Relaxed crystal structures

In2TiCl6 (Fm-3m), relaxed in HSEsol:
{"group": "Fm-3m", "cell": {"a": 9.692}, "sites": [["In", "8c", 0.25, 0.25, 0.25], ["Ti", "4a", 0, 0, 0], ["Cl", "24e", 0.2391, 0, 0]]}

Ag2PdCl6 (Fm-3m), relaxed in HSEsol:
{"group": "Fm-3m", "cell": {"a": 9.247}, "sites": [["Ag", "8c", 0.25, 0.25, 0.25], ["Pd", "4a", 0, 0, 0], ["Cl", "24e", 0.2454, 0, 0]]}

In2SnCl6 (Fm-3m), relaxed in HSEsol:
{"group": "Fm-3m", "cell": {"a": 9.877}, "sites": [["In", "8c", 0.25, 0.25, 0.25], ["Sn", "4a", 0, 0, 0], ["Cl", "24e", 0.2449, 0, 0]]}

Rb2WCl6 (I4/mmm), relaxed in HSEsol:
{"group": "I4/mmm", "cell": {"a": 6.921, "c": 10.426}, "sites": [["Rb", "4d", 0, 0.5, 0.25], ["W", "2a", 0, 0, 0], ["Cl", "4e", 0, 0, 0.2302], ["Cl", "8h", 0.24, 0.24, 0]]}
